Relaxed crystal structures

SrZn2As2 (Pnma), relaxed in r2SCAN+rVV10:
{"group": "Pnma", "cell": {"a": 9.839, "b": 4.12, "c": 10.674}, "sites": [["Sr", "4c", 0.2499, 0.25, 0.3175], ["Zn", "4c", 0.0547, 0.25, 0.6106], ["Zn", "4c", 0.0905, 0.25, 0.0486], ["As", "4c", 0.4784, 0.25, 0.6686], ["As", "4c", 0.34, 0.25, 0.0309]]}
